Relaxed crystal structures

LuAuSe2 (Pnma), relaxed in r2SCAN+rVV10:
{"group": "Pnma", "cell": {"a": 11.887, "b": 4.109, "c": 8.101}, "sites": [["Lu", "4c", 0.1501, 0.25, 0.0555], ["Au", "4c", 0.0929, 0.25, 0.5629], ["Se", "4c", 0.2515, 0.25, 0.3725], ["Se", "4c", 0.4809, 0.25, 0.6858]]}

LuAgSe2 (P-3m1), relaxed in r2SCAN+rVV10:
{"group": "P-3m1", "cell": {"a": 3.986, "c": 6.629}, "sites": [["Lu", "1a", 0, 0, 0], ["Ag", "1b", 0, 0, 0.5], ["Se", "2d", "1/3", "2/3", 0.2413]]}

LuAuSe2 (C2/m), relaxed in r2SCAN+rVV10:
{"group": "C2/m", "cell": {"a": 6.914, "b": 4.265, "c": 7.458, "beta": 108.54}, "sites": [["Lu", "2a", 0, 0, 0], ["Au", "2c", 0, 0, 0.5], ["Se", "4i", 0.722, 0, 0.2067]]}

LuAuSe2 (P21/c), relaxed in r2SCAN+rVV10:
{"group": "P2_1/c", "cell": {"a": 7.706, "b": 7.845, "c": 7.355, "beta": 118.67}, "sites": [["Lu", "4e", 0.2524, 0.8822, 0.0286], ["Au", "4e", 0.2959, 0.4253, 0.9523], ["Se", "4e", 0.4962, 0.1766, 0.1455], ["Se", "4e", 0.9699, 0.1246, 0.7579]]}

TlIrSe2 (R-3m), relaxed in r2SCAN+rVV10:
{"group": "R-3m", "cell": {"a": 3.83, "c": 21.42}, "sites": [["Tl", "3a", 0, 0, 0], ["Ir", "3b", 0, 0, 0.5], ["Se", "6c", 0, 0, 0.2232]]}

LuAgSe2 (P-3m1), relaxed in r2SCAN:
{"group": "P-3m1", "cell": {"a": 4.009, "c": 6.677}, "sites": [["Lu", "1a", 0, 0, 0], ["Ag", "1b", 0, 0, 0.5], ["Se", "2d", "1/3", "2/3", 0.2395]]}
